Relaxed structures from a DFT study of SiCl4 adsorbed on bare In0.5Ga0.5As(110)

They can include metastable forms and reference structures, such as a clean host or a free molecule. Learned potentials proposed many of the starting structures, and made any amorphous part.

A slab (As30Cl4Ga15In15Si), relaxed in r2SCAN+rVV10 with the first 24 atoms held:
65
Lattice="10.1604 0 0 -0.0606 14.3474 0 0 0 30" pbc="T T F"
As 9.29 2.441 5
As 2.495 7.223 5.001
As 5.863 12.005 5.002
As 2.868 0.101 5.187
As 6.235 4.884 5.186
As 9.6 9.665 5.185
In 0.324 0.246 5.726
In 3.692 5.027 5.726
In 7.057 9.808 5.729
Ga 7.025 2.679 5.833
Ga 0.23 7.46 5.834
Ga 3.598 12.243 5.835
As 5.894 1.146 7.337
In 0.028 3.471 7.277
As 9.26 5.927 7.338
In 3.393 8.253 7.279
As 2.467 10.711 7.339
In 6.761 13.036 7.279
Ga 3.418 1.101 7.382
Ga 6.785 5.884 7.382
Ga -0.008 10.668 7.379
As 2.648 3.445 7.492
As 6.013 8.226 7.495
As 9.381 13.01 7.493
As 5.921 4.771 9.435
As 9.295 9.553 9.44
As 2.504 14.327 9.436
In 6.845 2.315 9.481
As 9.47 2.268 9.531
Ga 3.437 4.692 9.482
In 0.052 7.095 9.483
As 2.677 7.058 9.539
Ga 6.809 9.471 9.49
As 6.047 11.837 9.532
In 3.422 11.868 9.49
Ga 0.021 14.253 9.483
As 2.532 3.511 11.467
As 5.903 8.317 11.489
As 9.28 13.087 11.474
As 6.074 1.025 11.626
Ga 0.068 3.454 11.585
As 9.42 5.792 11.617
Ga 3.437 8.24 11.601
As 2.654 10.587 11.645
Ga 6.816 13.031 11.577
In 3.447 1.059 11.692
In 6.797 5.855 11.69
In 0.027 10.628 11.699
Ga 7.129 2.604 13.135
Ga 0.308 7.371 13.123
In 0.307 0.259 13.243
In 3.663 5.023 13.234
Ga 3.718 12.166 13.158
In 7.027 9.827 13.278
As 9.473 2.605 13.783
As 2.643 7.351 13.773
As 6.071 12.199 13.768
As 6.134 4.655 13.967
As 9.51 9.43 13.967
As 2.717 14.224 13.974
Cl 5.677 8.38 15.67
Cl 3.081 10.5 15.842
Si 4.611 9.653 16.866
Cl 5.851 11.081 17.557
Cl 3.854 8.567 18.386

A slab (As30Cl4Ga15In15Si), relaxed in r2SCAN+rVV10 with the first 24 atoms held:
65
Lattice="10.1604 0 0 -0.0606 14.3474 0 0 0 30" pbc="T T F"
As 9.29 2.441 5
As 2.495 7.223 5.001
As 5.863 12.005 5.002
As 2.868 0.101 5.187
As 6.235 4.884 5.186
As 9.6 9.665 5.185
In 0.324 0.246 5.726
In 3.692 5.027 5.726
In 7.057 9.808 5.729
Ga 7.025 2.679 5.833
Ga 0.23 7.46 5.834
Ga 3.598 12.243 5.835
As 5.894 1.146 7.337
In 0.028 3.471 7.277
As 9.26 5.927 7.338
In 3.393 8.253 7.279
As 2.467 10.711 7.339
In 6.761 13.036 7.279
Ga 3.418 1.101 7.382
Ga 6.785 5.884 7.382
Ga -0.008 10.668 7.379
As 2.648 3.445 7.492
As 6.013 8.226 7.495
As 9.381 13.01 7.493
As 5.927 4.77 9.442
As 9.299 9.544 9.433
As 2.493 14.336 9.436
In 6.846 2.313 9.482
As 9.472 2.275 9.538
Ga 3.44 4.688 9.489
In 0.056 7.085 9.487
As 2.682 7.056 9.536
Ga 6.815 9.469 9.484
As 6.044 11.832 9.532
In 3.419 11.881 9.482
Ga 0.011 14.257 9.483
As 2.536 3.532 11.488
As 5.916 8.303 11.476
As 9.267 13.075 11.467
As 6.052 1.006 11.614
Ga 0.07 3.455 11.602
As 9.45 5.803 11.64
Ga 3.453 8.251 11.582
As 2.647 10.59 11.626
Ga 6.803 13.016 11.586
In 3.431 1.071 11.692
In 6.823 5.845 11.7
In 0.02 10.622 11.691
Ga 7.097 2.584 13.12
Ga 3.704 12.166 13.136
In 0.299 0.236 13.237
Ga 0.358 7.379 13.153
In 7.044 9.823 13.245
In 3.659 5.047 13.271
As 9.431 2.561 13.771
As 2.708 7.415 13.772
As 6.048 12.168 13.784
As 6.141 4.642 13.965
As 9.514 9.435 13.971
As 2.709 14.216 13.969
Cl 2.309 3.584 15.631
Cl 9.841 5.7 15.774
Si 1.053 4.655 16.839
Cl 2.163 5.935 17.93
Cl 0.09 3.341 18.025

A slab (As30Cl4Ga15In15Si), relaxed in r2SCAN+rVV10 with the first 24 atoms held:
65
Lattice="10.1604 0 0 -0.0606 14.3474 0 0 0 30" pbc="T T F"
As 9.29 2.441 5
As 2.495 7.223 5.001
As 5.863 12.005 5.002
As 2.868 0.101 5.187
As 6.235 4.884 5.186
As 9.6 9.665 5.185
In 0.324 0.246 5.726
In 3.692 5.027 5.726
In 7.057 9.808 5.729
Ga 7.025 2.679 5.833
Ga 0.23 7.46 5.834
Ga 3.598 12.243 5.835
As 5.894 1.146 7.337
In 0.028 3.471 7.277
As 9.26 5.927 7.338
In 3.393 8.253 7.279
As 2.467 10.711 7.339
In 6.761 13.036 7.279
Ga 3.418 1.101 7.382
Ga 6.785 5.884 7.382
Ga -0.008 10.668 7.379
As 2.648 3.445 7.492
As 6.013 8.226 7.495
As 9.381 13.01 7.493
As 5.928 4.77 9.442
As 9.299 9.545 9.434
As 2.494 14.336 9.436
In 6.847 2.312 9.483
As 9.472 2.276 9.538
Ga 3.441 4.688 9.489
In 0.055 7.085 9.489
As 2.68 7.054 9.532
Ga 6.816 9.47 9.484
As 6.043 11.833 9.532
In 3.418 11.881 9.483
Ga 0.011 14.257 9.483
As 2.537 3.534 11.489
As 5.914 8.304 11.475
As 9.266 13.076 11.467
As 6.054 1.009 11.617
Ga 0.071 3.457 11.601
As 9.448 5.804 11.644
Ga 3.45 8.249 11.576
As 2.647 10.59 11.627
Ga 6.802 13.018 11.586
In 3.432 1.072 11.691
In 6.822 5.845 11.7
In 0.019 10.623 11.691
Ga 7.102 2.588 13.123
Ga 3.703 12.168 13.136
In 0.298 0.24 13.235
Ga 0.353 7.383 13.157
In 7.041 9.823 13.244
In 3.661 5.044 13.277
As 9.437 2.568 13.774
As 2.706 7.416 13.767
As 6.046 12.169 13.784
As 6.144 4.646 13.968
As 9.511 9.44 13.973
As 2.708 14.219 13.968
Cl 2.32 3.593 15.672
Cl 9.885 5.714 15.851
Si 1.258 4.865 16.871
Cl 2.499 6.293 17.558
Cl 0.505 3.78 18.394

A slab (As30Cl4Ga15In15Si), relaxed in r2SCAN+rVV10 with the first 24 atoms held:
65
Lattice="10.1604 0 0 -0.0606 14.3474 0 0 0 30" pbc="T T F"
As 9.29 2.441 5
As 2.495 7.223 5.001
As 5.863 12.005 5.002
As 2.868 0.101 5.187
As 6.235 4.884 5.186
As 9.6 9.665 5.185
In 0.324 0.246 5.726
In 3.692 5.027 5.726
In 7.057 9.808 5.729
Ga 7.025 2.679 5.833
Ga 0.23 7.46 5.834
Ga 3.598 12.243 5.835
As 5.894 1.146 7.337
In 0.028 3.471 7.277
As 9.26 5.927 7.338
In 3.393 8.253 7.279
As 2.467 10.711 7.339
In 6.761 13.036 7.279
Ga 3.418 1.101 7.382
Ga 6.785 5.884 7.382
Ga -0.008 10.668 7.379
As 2.648 3.445 7.492
As 6.013 8.226 7.495
As 9.381 13.01 7.493
As 5.928 4.765 9.43
As 9.29 9.547 9.428
As 2.5 14.325 9.442
In 6.828 2.31 9.498
As 9.459 2.257 9.521
Ga 3.451 4.692 9.477
In 0.054 7.094 9.477
As 2.676 7.053 9.534
Ga 6.803 9.471 9.492
As 6.054 11.846 9.549
In 3.428 11.868 9.489
Ga 0.022 14.245 9.489
Ga 0.147 3.547 11.453
As 2.588 3.528 11.478
As 5.903 8.268 11.459
As 9.247 13.058 11.469
As 6.081 1.046 11.642
As 9.411 5.819 11.614
Ga 3.44 8.231 11.595
As 2.641 10.577 11.63
Ga 6.762 13.035 11.637
In 3.463 1.048 11.692
In 6.769 5.79 11.721
In 0.009 10.593 11.697
Ga 0.332 7.351 13.164
In 7.025 9.779 13.228
Ga 3.737 12.114 13.151
In 0.434 0.029 13.266
In 3.62 5.029 13.338
As 9.322 2.362 13.426
Ga 6.722 2.412 13.592
As 2.673 7.403 13.784
As 6.063 12.118 13.819
As 6.106 4.721 14.022
As 9.489 9.408 13.971
As 2.813 14.194 14.019
Si 0.046 3.381 15.306
Cl 6.338 1.22 15.39
Cl 2.128 3.319 15.357
Cl 9.692 5.367 15.479
Cl 9.593 2.452 17
